Relaxed structures from a DFT study of Sn on Si's site at the C core of the basal 90° Shockley partial in SiC (P63mc)

They can include metastable forms and reference structures, such as a clean host or a free molecule. Learned potentials proposed many of the starting structures, and made any amorphous part.

The defect in the dipole's cell (C448Si447Sn), relaxed in r2SCAN:
896
Lattice="19.5527 -20.1928 -1.5565 17.7566 20.1928 1.5522 0 0 12.3107" pbc="T T T"
Si 9.043 -2.394 -0.157
C 17.57 -17.968 -0.024
Si 19.359 -17.343 -0.021
C 19.446 -15.45 -0.019
Si 15.932 -14.802 -0.018
Si 21.233 -14.819 -0.02
C 15.967 -12.914 -0.016
C 21.279 -12.917 -0.018
Si 14.203 -12.286 -0.014
Si 19.509 -12.291 -0.017
Si 24.841 -12.291 -0.02
C 14.208 -10.416 -0.012
C 19.523 -10.4 -0.015
C 24.861 -10.384 -0.016
Si 12.433 -9.806 -0.011
Si 17.746 -9.777 -0.014
Si 28.431 -9.75 -0.016
Si 23.081 -9.748 -0.016
C 12.427 -7.937 -0.011
C 17.732 -7.888 -0.013
C 23.079 -7.839 -0.014
C 28.444 -7.823 -0.012
Si 8.896 -7.328 -0.013
Si 14.194 -7.322 -0.017
Si 19.499 -7.248 -0.014
Si 24.86 -7.191 -0.012
Si 30.238 -7.202 -0.02
C 8.914 -5.461 -0.025
C 14.173 -5.461 -0.023
C 19.454 -5.36 -0.015
C 24.835 -5.281 -0.009
C 30.265 -5.286 -0.026
Si 10.688 -4.876 0.029
Si 5.424 -4.791 -0.017
Si 15.909 -4.78 -0.014
Si 21.215 -4.708 -0.016
Si 32.086 -4.69 -0.018
Si 26.623 -4.613 0.026
C 5.504 -2.908 -0.016
C 15.834 -2.89 -0.019
C 21.105 -2.813 -0.022
C 32.166 -2.784 -0.025
Si 14.062 -2.304 -0.011
Si 3.784 -2.228 -0.012
Si 19.292 -2.205 -0.02
Si 24.647 -2.112 0.005
Si 30.377 -2.108 -0.036
C 3.933 -0.328 -0.012
C 19.083 -0.319 -0.023
C 36.002 -0.305 -0.018
C 10.737 -3.025 0.093
C 26.567 -2.68 0.085
Si 12.107 0.19 0.252
Si 27.164 0.539 0.364
Sn 8.583 0.23 1.167
Si 25.074 0.538 1.397
C 20.219 -17.977 1.521
Si 22.023 -17.354 1.524
C 22.107 -15.458 1.522
C 16.799 -15.437 1.519
Si 18.576 -14.811 1.518
Si 23.904 -14.834 1.522
C 13.321 -12.89 1.526
C 18.62 -12.917 1.521
C 23.946 -12.924 1.522
Si 16.854 -12.291 1.522
Si 22.171 -12.288 1.522
C 11.55 -10.417 1.531
C 16.864 -10.41 1.525
C 22.189 -10.389 1.523
C 27.536 -10.393 1.524
Si 9.774 -9.808 1.529
Si 15.089 -9.795 1.529
Si 20.408 -9.763 1.525
Si 25.757 -9.742 1.523
C 9.774 -7.943 1.523
C 15.077 -7.917 1.531
C 20.397 -7.865 1.526
C 25.764 -7.822 1.526
Si 11.548 -7.355 1.537
Si 16.839 -7.28 1.527
Si 22.171 -7.223 1.525
Si 27.551 -7.18 1.531
C 6.293 -5.414 1.52
C 16.8 -5.4 1.526
C 22.128 -5.33 1.526
C 27.561 -5.262 1.542
Si 13.308 -4.886 1.525
Si 8.067 -4.803 1.502
Si 18.549 -4.741 1.525
Si 23.899 -4.672 1.528
Si 29.389 -4.653 1.527
C 13.315 -3.055 1.518
C 2.9 -2.857 1.532
C 8.148 -2.892 1.456
C 18.448 -2.849 1.521
C 23.783 -2.779 1.529
C 29.457 -2.757 1.526
Si 6.405 -2.273 1.501
Si 16.657 -2.246 1.523
Si 21.948 -2.175 1.525
Si 33.119 -2.175 1.519
C 6.519 -0.405 1.491
C 16.457 -0.358 1.517
C 1.328 -0.312 1.537
C 21.695 -0.293 1.523
C 33.356 -0.283 1.492
Si 14.663 0.235 1.488
Si 3.127 0.313 1.54
Si 19.896 0.324 1.53
Si 35.155 0.334 1.513
Si 29.922 0.394 1.516
C 14.358 2.128 1.549
C 3.328 2.206 1.534
C 19.715 2.216 1.534
C 8.789 2.328 1.456
C 24.902 2.389 1.545
Si 5.145 2.827 1.527
Si 16.13 2.803 1.541
Si 21.459 2.865 1.533
Si 31.85 2.89 1.536
C 5.226 4.724 1.532
C 10.642 4.675 1.544
C 16.045 4.694 1.538
C 21.385 4.75 1.541
C 31.914 4.775 1.537
Si 7.028 5.348 1.521
Si 12.433 5.301 1.542
Si 17.819 5.346 1.539
Si 23.137 5.407 1.548
Si 28.418 5.456 1.545
C 12.429 7.218 1.541
C 17.786 7.243 1.54
C 7.064 7.259 1.533
C 23.112 7.287 1.546
C 28.42 7.32 1.542
Si 10.644 7.862 1.542
Si 15.999 7.857 1.542
Si 21.336 7.891 1.543
Si 26.646 7.918 1.549
C 10.655 9.779 1.542
C 16.002 9.756 1.543
C 21.33 9.771 1.543
C 26.644 9.779 1.543
Si 14.227 10.398 1.542
Si 19.558 10.398 1.542
Si 24.872 10.395 1.543
C 14.254 12.306 1.543
C 19.579 12.29 1.541
C 24.879 12.268 1.541
Si 16.044 12.928 1.542
Si 21.356 12.909 1.54
C 16.102 14.823 1.543
C 21.403 14.792 1.54
Si 17.899 15.451 1.542
C 18.009 17.348 1.544
Si 16.258 17.993 1.542
C 11.552 -5.507 1.55
Si 27.663 -2.09 1.6
C 30.075 2.286 1.552
Si 10.641 2.766 1.555
Si 26.653 2.993 1.596
C 26.656 4.848 1.57
Si 11.63 -2.394 1.655
C 28.152 -0.238 1.729
C 12.134 -0.565 2.091
C 13.67 -0.531 2.854
C 8.914 -5.464 3.041
Si 14.069 -2.36 3.046
Si 9.035 -2.319 3.013
Si 24.687 -2.116 3.038
C 9.28 -0.454 2.981
C 24.409 -0.234 2.994
C 30.816 -0.25 3.007
Si 22.552 0.361 3.041
Si 32.559 0.358 3.043
Si 7.871 2.812 3.039
C 17.565 -17.966 3.055
Si 19.354 -17.34 3.057
C 19.442 -15.448 3.058
Si 15.942 -14.788 3.06
Si 21.229 -14.817 3.058
C 15.974 -12.906 3.063
C 21.276 -12.916 3.059
Si 14.206 -12.288 3.067
Si 19.506 -12.29 3.061
Si 24.843 -12.292 3.061
C 14.21 -10.419 3.07
C 19.521 -10.4 3.064
C 24.863 -10.384 3.062
Si 12.436 -9.811 3.072
Si 17.744 -9.778 3.066
Si 23.082 -9.748 3.062
Si 28.431 -9.749 3.065
C 12.432 -7.948 3.076
C 17.729 -7.888 3.069
C 23.079 -7.839 3.064
C 28.444 -7.822 3.071
Si 8.896 -7.33 3.056
Si 14.192 -7.32 3.078
Si 19.497 -7.249 3.066
Si 24.861 -7.192 3.065
Si 30.238 -7.202 3.073
C 14.17 -5.454 3.085
C 19.449 -5.36 3.068
C 24.837 -5.284 3.064
C 30.267 -5.286 3.079
Si 10.682 -4.882 3.084
Si 5.438 -4.778 3.061
Si 15.912 -4.791 3.07
Si 21.21 -4.71 3.065
Si 32.093 -4.697 3.068
Si 26.626 -4.616 3.07
C 10.715 -3.03 3.118
C 5.537 -2.889 3.055
C 15.841 -2.909 3.066
C 21.092 -2.818 3.063
C 32.185 -2.803 3.07
C 26.575 -2.684 3.072
Si 3.81 -2.224 3.065
Si 19.278 -2.207 3.066
Si 30.414 -2.112 3.063
C 3.993 -0.327 3.075
C 19.047 -0.324 3.063
C 35.995 -0.303 3.065
Si 0.495 0.324 3.08
Si 5.802 0.284 3.065
Si 17.244 0.293 3.063
C 11.463 2.082 3.132
C 6.038 2.177 3.059
C 17.053 2.186 3.071
C 22.346 2.248 3.074
C 32.702 2.252 3.068
C 27.518 2.377 3.142
Si 13.348 2.69 3.077
Si 18.808 2.835 3.07
Si 24.062 2.932 3.095
Si 34.476 2.867 3.067
Si 29.268 2.997 3.087
C 13.321 4.625 3.076
C 7.917 4.708 3.067
C 18.724 4.723 3.075
C 24.021 4.804 3.097
C 29.292 4.849 3.078
Si 9.731 5.308 3.085
Si 15.116 5.299 3.076
Si 20.486 5.373 3.078
Si 25.774 5.447 3.104
Si 31.063 5.43 3.077
C 9.745 7.229 3.083
C 15.101 7.215 3.079
C 20.454 7.263 3.08
C 25.764 7.314 3.091
Si 7.966 7.884 3.078
Si 13.32 7.854 3.08
Si 18.673 7.874 3.079
Si 23.99 7.911 3.085
Si 29.306 7.913 3.082
C 13.328 9.763 3.081
C 18.67 9.764 3.08
C 23.986 9.78 3.081
Si 11.551 10.422 3.081
Si 16.897 10.395 3.079
Si 22.216 10.403 3.08
C 11.571 12.346 3.082
C 16.924 12.295 3.08
C 22.234 12.289 3.078
Si 18.707 12.922 3.08
Si 24.01 12.898 3.077
Si 13.37 12.95 3.08
C 18.765 14.813 3.081
C 13.417 14.851 3.079
Si 20.552 15.44 3.08
Si 15.228 15.466 3.08
C 15.332 17.364 3.079
Si 18.916 17.984 3.084
Si 11.002 0.198 3.299
Si 27.87 0.565 3.435
C 8.133 -2.97 4.532
Si 8.435 0.236 4.471
Si 14.457 0.233 4.532
Si 29.964 0.539 4.464
C 20.218 -17.976 4.593
Si 22.021 -17.351 4.596
C 22.104 -15.456 4.595
C 16.795 -15.439 4.598
Si 18.573 -14.811 4.597
Si 23.901 -14.834 4.595
C 13.318 -12.897 4.605
C 18.618 -12.916 4.6
C 23.943 -12.924 4.597
Si 16.853 -12.29 4.603
Si 22.17 -12.288 4.598
C 11.55 -10.418 4.61
C 16.863 -10.409 4.606
C 22.189 -10.389 4.601
C 27.536 -10.393 4.602
Si 9.775 -9.809 4.604
Si 15.089 -9.793 4.61
Si 20.409 -9.762 4.602
Si 25.758 -9.74 4.601
C 9.776 -7.945 4.595
C 15.076 -7.915 4.618
C 20.399 -7.863 4.604
C 25.763 -7.82 4.604
Si 11.547 -7.345 4.612
Si 16.837 -7.275 4.612
Si 22.174 -7.22 4.603
Si 27.547 -7.17 4.61
C 11.541 -5.49 4.624
C 6.287 -5.433 4.595
C 16.794 -5.394 4.616
C 22.134 -5.324 4.603
C 27.539 -5.238 4.62
Si 8.061 -4.842 4.577
Si 13.277 -4.823 4.617
Si 18.541 -4.736 4.607
Si 23.91 -4.665 4.601
Si 29.343 -4.602 4.604
C 2.911 -2.853 4.605
C 13.233 -2.931 4.616
C 18.427 -2.843 4.606
C 23.815 -2.763 4.592
C 29.339 -2.629 4.598
Si 6.436 -2.271 4.587
Si 16.624 -2.239 4.605
Si 21.957 -2.171 4.595
Si 33.13 -2.176 4.6
C 6.649 -0.371 4.61
C 16.332 -0.358 4.564
C 1.365 -0.312 4.62
C 21.691 -0.292 4.571
C 33.357 -0.284 4.597
Si 3.188 0.308 4.635
Si 19.887 0.324 4.588
Si 35.153 0.335 4.605
Si 25.116 0.39 4.592
C 8.75 2.127 4.572
C 14.329 2.131 4.594
C 3.352 2.2 4.622
C 19.708 2.216 4.606
C 24.95 2.288 4.626
C 30.132 2.389 4.615
Si 5.178 2.803 4.624
Si 16.114 2.79 4.599
Si 21.45 2.865 4.609
Si 31.883 2.933 4.61
C 5.238 4.708 4.619
C 10.623 4.652 4.64
C 16.04 4.687 4.611
C 21.381 4.752 4.615
C 26.654 4.835 4.645
C 31.933 4.804 4.613
Si 7.039 5.336 4.617
Si 12.428 5.287 4.619
Si 17.815 5.341 4.612
Si 23.13 5.42 4.623
Si 28.418 5.446 4.628
C 12.425 7.211 4.618
C 17.785 7.241 4.616
C 7.066 7.253 4.619
C 23.108 7.296 4.622
C 28.421 7.313 4.624
Si 10.644 7.863 4.622
Si 16 7.858 4.614
Si 21.333 7.895 4.618
Si 26.647 7.916 4.627
C 10.655 9.78 4.621
C 16.003 9.757 4.616
C 21.329 9.775 4.617
C 26.644 9.777 4.621
Si 14.227 10.401 4.618
Si 19.559 10.401 4.617
Si 24.872 10.395 4.619
C 14.254 12.309 4.619
C 19.583 12.294 4.617
C 24.879 12.269 4.615
Si 16.045 12.929 4.618
Si 21.361 12.914 4.617
C 16.103 14.824 4.619
C 21.413 14.8 4.616
Si 17.9 15.453 4.619
C 18.01 17.351 4.622
Si 16.257 17.994 4.62
Si 11.463 -2.38 4.7
Si 27.382 -2.061 4.667
Si 10.618 2.735 4.66
Si 26.66 2.975 4.67
C 26.891 -0.23 4.792
C 10.963 -0.566 5.037
C 9.473 -0.556 5.752
C 17.566 -17.967 6.128
Si 19.354 -17.34 6.129
C 19.442 -15.448 6.134
Si 15.931 -14.801 6.137
Si 21.227 -14.816 6.133
C 15.966 -12.913 6.14
C 21.275 -12.915 6.136
Si 14.202 -12.286 6.143
Si 19.506 -12.289 6.138
Si 24.843 -12.293 6.135
C 14.206 -10.416 6.147
C 19.521 -10.399 6.141
C 24.863 -10.385 6.139
Si 17.745 -9.775 6.144
Si 23.082 -9.748 6.14
Si 28.433 -9.748 6.14
C 17.732 -7.885 6.148
C 23.08 -7.839 6.142
C 28.445 -7.822 6.144
Si 8.894 -7.35 6.132
Si 19.498 -7.246 6.144
Si 24.861 -7.191 6.143
Si 30.238 -7.201 6.135
C 8.909 -5.5 6.116
C 19.45 -5.357 6.144
C 24.835 -5.28 6.146
C 30.265 -5.285 6.129
Si 5.432 -4.795 6.132
Si 21.211 -4.706 6.141
Si 32.086 -4.689 6.137
C 5.527 -2.905 6.121
C 21.094 -2.811 6.135
C 32.165 -2.784 6.13
Si 8.996 -2.387 6.063
Si 3.815 -2.229 6.147
Si 19.273 -2.202 6.138
Si 30.376 -2.108 6.119
C 19.031 -0.318 6.126
C 24.231 -0.258 6.095
C 36.01 -0.305 6.135
C 30.637 -0.217 6.071
Si 0.497 0.324 6.146
Si 17.196 0.296 6.124
Si 22.487 0.353 6.118
Si 32.49 0.369 6.114
C 17.036 2.189 6.14
C 22.336 2.248 6.143
C 32.689 2.253 6.146
Si 7.925 2.753 6.143
Si 18.801 2.832 6.143
Si 24.056 2.937 6.147
Si 34.47 2.865 6.147
Si 12.433 -9.803 6.151
C 12.425 -7.933 6.158
Si 14.184 -7.299 6.154
C 14.151 -5.422 6.161
Si 10.668 -4.898 6.172
Si 15.894 -4.764 6.152
Si 26.623 -4.613 6.181
C 10.68 -3.069 6.212
C 15.796 -2.872 6.153
C 26.567 -2.68 6.24
Si 14.011 -2.269 6.165
Si 24.646 -2.111 6.16
C 13.76 -0.384 6.155
C 4.071 -0.335 6.191
Si 5.947 0.255 6.229
C 11.656 2.129 6.186
C 6.079 2.155 6.179
C 27.506 2.356 6.221
Si 13.433 2.779 6.153
Si 29.26 2.945 6.169
C 7.936 4.673 6.153
C 13.363 4.677 6.155
C 18.722 4.721 6.151
C 24.018 4.806 6.154
C 29.285 4.817 6.165
Si 9.738 5.306 6.173
Si 15.141 5.326 6.152
Si 20.485 5.371 6.153
Si 25.774 5.445 6.178
Si 31.056 5.419 6.155
C 9.746 7.229 6.164
C 15.113 7.231 6.155
C 20.454 7.262 6.156
C 25.764 7.312 6.167
Si 7.968 7.885 6.157
Si 13.326 7.855 6.155
Si 18.673 7.875 6.154
Si 23.989 7.909 6.161
Si 29.306 7.914 6.161
C 13.331 9.763 6.156
C 18.671 9.764 6.155
C 23.985 9.777 6.157
Si 11.555 10.418 6.159
Si 16.897 10.395 6.155
Si 22.215 10.4 6.156
C 11.577 12.335 6.16
C 16.924 12.296 6.156
C 22.23 12.284 6.155
Si 13.373 12.948 6.16
Si 18.708 12.922 6.156
Si 24.006 12.886 6.153
C 13.423 14.847 6.161
C 18.767 14.813 6.156
Si 20.556 15.442 6.156
Si 15.231 15.465 6.159
C 15.338 17.363 6.159
Si 18.926 17.984 6.161
Si 11.979 0.234 6.319
Si 27.165 0.539 6.519
Si 9.425 0.216 7.48
Si 8.046 -4.88 7.641
C 8.087 -3.037 7.575
C 33.354 -0.283 7.643
Si 25.074 0.539 7.551
C 8.95 2.113 7.625
C 20.21 -17.977 7.668
Si 22.012 -17.35 7.666
C 22.1 -15.455 7.67
C 16.798 -15.437 7.675
Si 18.575 -14.81 7.673
Si 23.896 -14.83 7.665
C 13.32 -12.891 7.682
C 18.619 -12.916 7.676
C 23.941 -12.921 7.671
Si 16.852 -12.289 7.678
Si 22.169 -12.286 7.674
C 11.549 -10.417 7.689
C 16.861 -10.408 7.681
C 22.189 -10.388 7.678
C 27.539 -10.393 7.677
Si 9.775 -9.807 7.685
Si 15.088 -9.789 7.684
Si 20.408 -9.762 7.679
Si 25.759 -9.742 7.678
C 9.773 -7.942 7.68
C 15.075 -7.908 7.687
C 20.399 -7.864 7.681
C 25.765 -7.822 7.681
Si 11.541 -7.332 7.7
Si 16.836 -7.269 7.685
Si 22.173 -7.223 7.68
Si 27.552 -7.18 7.687
C 11.528 -5.471 7.719
C 6.269 -5.45 7.675
C 16.791 -5.384 7.687
C 22.128 -5.329 7.68
C 27.561 -5.262 7.697
Si 13.262 -4.799 7.699
Si 18.542 -4.733 7.682
Si 23.899 -4.671 7.682
Si 29.389 -4.653 7.682
C 2.905 -2.864 7.679
C 13.192 -2.907 7.711
C 18.429 -2.84 7.68
C 23.782 -2.778 7.682
C 29.457 -2.757 7.681
Si 6.39 -2.351 7.684
Si 11.422 -2.308 7.746
Si 16.629 -2.228 7.688
Si 21.946 -2.173 7.677
Si 33.119 -2.175 7.672
C 1.344 -0.314 7.682
C 16.39 -0.343 7.69
C 21.686 -0.291 7.669
Si 3.152 0.309 7.69
Si 14.573 0.275 7.707
Si 19.882 0.326 7.671
Si 35.151 0.334 7.662
Si 29.921 0.394 7.671
C 3.336 2.203 7.689
C 14.363 2.168 7.701
C 19.708 2.218 7.682
C 30.075 2.286 7.707
C 24.902 2.39 7.699
Si 5.16 2.81 7.69
Si 10.736 2.767 7.721
Si 16.136 2.813 7.69
Si 21.455 2.866 7.684
Si 31.85 2.89 7.691
C 5.23 4.713 7.688
C 10.672 4.67 7.71
C 16.053 4.705 7.693
C 21.383 4.751 7.693
C 26.656 4.848 7.725
C 31.913 4.774 7.693
Si 7.037 5.33 7.679
Si 12.456 5.313 7.7
Si 17.824 5.35 7.692
Si 23.136 5.407 7.701
Si 28.418 5.456 7.7
C 7.066 7.25 7.69
C 12.435 7.226 7.697
C 17.79 7.247 7.694
C 23.112 7.287 7.7
C 28.42 7.32 7.699
Si 10.647 7.862 7.701
Si 16.005 7.865 7.694
Si 21.335 7.89 7.695
Si 26.646 7.917 7.704
C 10.656 9.779 7.699
C 16.005 9.761 7.695
C 21.329 9.77 7.694
C 26.644 9.779 7.699
Si 14.228 10.4 7.697
Si 19.558 10.398 7.694
Si 24.869 10.39 7.696
C 14.255 12.307 7.698
C 19.58 12.291 7.694
C 24.874 12.26 7.692
Si 16.045 12.928 7.696
Si 21.357 12.908 7.694
C 16.104 14.823 7.696
C 21.408 14.792 7.692
Si 17.902 15.451 7.696
C 18.014 17.348 7.696
Si 16.262 17.993 7.695
Si 27.663 -2.09 7.755
Si 26.654 2.993 7.751
C 6.753 -0.512 7.885
C 11.179 -0.412 7.876
C 28.152 -0.238 7.885
C 8.257 -0.527 8.667
Si 8.82 -2.354 9.116
C 24.407 -0.234 9.146
C 17.564 -17.968 9.209
Si 19.353 -17.342 9.209
C 19.442 -15.449 9.212
Si 15.942 -14.789 9.216
Si 21.228 -14.817 9.211
C 15.973 -12.905 9.218
C 21.276 -12.916 9.214
Si 14.204 -12.287 9.221
Si 19.506 -12.29 9.216
Si 24.841 -12.29 9.208
C 14.207 -10.417 9.222
C 19.521 -10.399 9.218
C 24.862 -10.383 9.216
Si 12.434 -9.802 9.227
Si 17.745 -9.777 9.22
Si 23.081 -9.747 9.217
Si 28.432 -9.749 9.219
C 12.428 -7.934 9.232
C 17.732 -7.886 9.22
C 23.08 -7.839 9.218
C 28.445 -7.822 9.226
Si 8.893 -7.338 9.216
Si 14.187 -7.3 9.225
Si 19.498 -7.247 9.219
Si 24.862 -7.192 9.219
Si 30.238 -7.202 9.228
C 8.896 -5.479 9.203
C 14.156 -5.424 9.226
C 19.451 -5.359 9.219
C 24.838 -5.284 9.218
C 30.267 -5.286 9.234
Si 5.421 -4.811 9.223
Si 10.637 -4.829 9.242
Si 15.896 -4.762 9.225
Si 21.212 -4.708 9.218
Si 32.093 -4.697 9.223
Si 26.627 -4.615 9.225
C 5.508 -2.931 9.228
C 15.799 -2.869 9.227
C 21.095 -2.817 9.215
C 32.185 -2.803 9.225
C 26.575 -2.684 9.226
Si 14.013 -2.261 9.244
Si 3.792 -2.241 9.223
Si 19.282 -2.203 9.215
Si 24.687 -2.116 9.191
Si 30.414 -2.112 9.218
C 3.96 -0.341 9.235
C 19.056 -0.32 9.207
C 35.986 -0.304 9.209
C 30.816 -0.25 9.162
Si 0.48 0.323 9.217
Si 17.259 0.304 9.213
Si 22.55 0.362 9.189
Si 32.559 0.358 9.197
C 6.045 2.148 9.212
C 17.058 2.198 9.225
C 22.343 2.249 9.226
C 32.702 2.251 9.223
Si 7.919 2.74 9.156
Si 18.813 2.841 9.223
Si 24.06 2.933 9.249
Si 34.475 2.867 9.221
Si 29.268 2.997 9.242
C 7.932 4.663 9.198
C 13.364 4.677 9.24
C 18.729 4.728 9.23
C 29.292 4.848 9.234
Si 9.742 5.285 9.242
Si 15.145 5.33 9.236
Si 20.489 5.375 9.232
Si 31.062 5.43 9.233
C 9.747 7.217 9.24
C 15.114 7.234 9.235
C 20.457 7.264 9.234
C 25.764 7.314 9.247
Si 7.969 7.884 9.227
Si 13.325 7.857 9.238
Si 18.676 7.877 9.233
Si 23.989 7.908 9.24
Si 29.306 7.913 9.239
C 13.329 9.765 9.237
C 18.671 9.765 9.234
C 23.984 9.776 9.236
Si 11.553 10.423 9.237
Si 16.897 10.396 9.235
Si 22.212 10.395 9.234
C 11.572 12.347 9.238
C 16.923 12.296 9.235
C 22.223 12.276 9.233
Si 18.706 12.919 9.234
Si 23.997 12.875 9.231
Si 13.371 12.951 9.235
C 18.765 14.81 9.234
C 13.417 14.851 9.234
Si 20.552 15.434 9.232
Si 15.228 15.465 9.234
C 15.331 17.364 9.231
Si 18.921 17.981 9.233
C 10.596 -2.928 9.282
C 13.739 -0.377 9.28
Si 5.756 0.252 9.263
C 11.655 2.12 9.298
C 27.518 2.377 9.297
Si 13.443 2.778 9.257
C 24.02 4.804 9.251
Si 25.774 5.447 9.259
Si 11.876 0.223 9.445
Si 27.87 0.565 9.591
Si 8.319 0.214 10.448
Si 29.965 0.538 10.62
C 20.214 -17.978 10.747
Si 22.015 -17.351 10.747
C 22.104 -15.455 10.748
Si 23.9 -14.829 10.744
C 23.944 -12.921 10.749
Si 8.033 -4.864 10.736
C 8.071 -3.011 10.702
C 23.818 -2.763 10.746
Si 21.962 -2.172 10.747
C 21.7 -0.293 10.721
Si 19.902 0.326 10.737
Si 25.113 0.39 10.746
C 8.755 2.095 10.703
Si 5.152 2.819 10.749
Si 7.029 5.343 10.735
C 16.797 -15.44 10.754
Si 18.576 -14.813 10.754
C 13.317 -12.896 10.76
C 18.62 -12.918 10.755
Si 16.855 -12.291 10.758
Si 22.17 -12.287 10.753
C 11.548 -10.416 10.763
C 16.864 -10.411 10.759
C 22.189 -10.388 10.756
C 27.535 -10.394 10.755
Si 9.774 -9.803 10.763
Si 15.091 -9.794 10.758
Si 20.409 -9.762 10.757
Si 25.757 -9.741 10.756
C 9.773 -7.935 10.759
C 15.08 -7.917 10.756
C 20.4 -7.863 10.758
C 25.763 -7.82 10.759
Si 11.54 -7.326 10.764
Si 16.839 -7.274 10.758
Si 22.175 -7.22 10.757
Si 27.547 -7.171 10.765
C 6.268 -5.455 10.76
C 11.528 -5.457 10.771
C 16.798 -5.391 10.756
C 22.136 -5.324 10.757
C 27.539 -5.238 10.776
Si 13.278 -4.823 10.767
Si 18.547 -4.736 10.757
Si 23.911 -4.665 10.756
Si 29.343 -4.602 10.759
C 2.892 -2.863 10.76
C 13.226 -2.944 10.772
C 18.442 -2.844 10.754
C 29.339 -2.629 10.754
Si 11.472 -2.367 10.849
Si 6.384 -2.29 10.77
Si 16.651 -2.23 10.755
Si 33.13 -2.176 10.755
Si 27.381 -2.061 10.822
C 6.557 -0.388 10.816
C 1.316 -0.314 10.758
C 16.446 -0.343 10.751
C 33.356 -0.285 10.752
Si 3.109 0.312 10.762
Si 14.642 0.272 10.758
Si 35.152 0.334 10.758
C 3.327 2.204 10.758
C 14.385 2.166 10.785
C 19.711 2.218 10.761
C 24.948 2.288 10.78
C 30.133 2.388 10.77
Si 10.659 2.664 10.811
Si 16.149 2.817 10.773
Si 21.453 2.867 10.764
Si 31.884 2.932 10.766
Si 26.659 2.974 10.825
C 10.634 4.613 10.792
C 5.226 4.72 10.754
C 16.059 4.707 10.772
C 21.383 4.753 10.771
C 26.653 4.834 10.801
C 31.933 4.803 10.769
Si 12.434 5.287 10.779
Si 17.828 5.353 10.771
Si 23.131 5.42 10.779
Si 28.418 5.445 10.783
C 12.424 7.211 10.775
C 17.792 7.249 10.773
C 7.062 7.257 10.756
C 23.109 7.295 10.779
C 28.42 7.313 10.779
Si 10.644 7.862 10.775
Si 16.005 7.865 10.774
Si 21.333 7.893 10.775
Si 26.647 7.917 10.783
C 10.655 9.78 10.774
C 16.004 9.761 10.774
C 21.327 9.771 10.774
C 26.645 9.779 10.778
Si 14.228 10.402 10.775
Si 19.556 10.397 10.774
Si 24.87 10.391 10.775
C 14.254 12.31 10.775
C 19.576 12.288 10.774
C 24.874 12.262 10.772
Si 16.045 12.928 10.774
Si 21.353 12.903 10.773
C 16.102 14.823 10.773
C 21.399 14.784 10.773
Si 17.899 15.451 10.772
C 18.007 17.348 10.77
Si 16.254 17.993 10.77
C 26.889 -0.23 10.947
C 11.09 -0.538 11.151
C 9.525 -0.623 11.582
C 30.639 -0.217 12.227
Si 7.853 2.83 12.236
C 13.874 -0.41 12.271
C 24.232 -0.259 12.252
Si 0.484 0.323 12.304
Si 5.723 0.289 12.306
Si 17.279 0.3 12.29
Si 22.488 0.352 12.275
Si 32.492 0.368 12.271
C 6.015 2.185 12.295
C 17.059 2.192 12.31
C 22.336 2.247 12.299
C 32.691 2.252 12.303
Si 13.436 2.769 12.327
Si 18.815 2.837 12.307
Si 24.056 2.937 12.303
Si 29.26 2.945 12.325
Si 34.473 2.863 12.303
C 7.907 4.72 12.269
C 13.357 4.668 12.316
C 18.728 4.725 12.31
C 24.018 4.806 12.31
C 29.285 4.817 12.32
Si 9.729 5.304 12.309
Si 15.139 5.324 12.31
Si 20.489 5.373 12.312
Si 25.774 5.445 12.333
Si 31.056 5.419 12.31
C 9.745 7.227 12.311
C 15.111 7.229 12.31
C 20.456 7.264 12.314
C 25.764 7.312 12.323
Si 7.965 7.883 12.303
Si 13.323 7.853 12.312
Si 18.675 7.876 12.313
Si 23.989 7.909 12.319
Si 29.305 7.915 12.315
C 13.33 9.761 12.312
C 18.67 9.764 12.314
C 23.985 9.778 12.316
Si 11.554 10.418 12.314
Si 16.896 10.394 12.314
Si 22.212 10.396 12.313
C 11.577 12.335 12.315
C 16.922 12.295 12.314
C 22.224 12.276 12.312
Si 13.373 12.948 12.315
Si 18.704 12.919 12.313
Si 23.998 12.874 12.312
C 13.423 14.847 12.316
C 18.761 14.81 12.313
Si 20.547 15.434 12.312
Si 15.231 15.465 12.314
C 15.338 17.363 12.313
Si 18.91 17.981 12.312
C 11.644 2.08 12.39
C 27.506 2.355 12.376
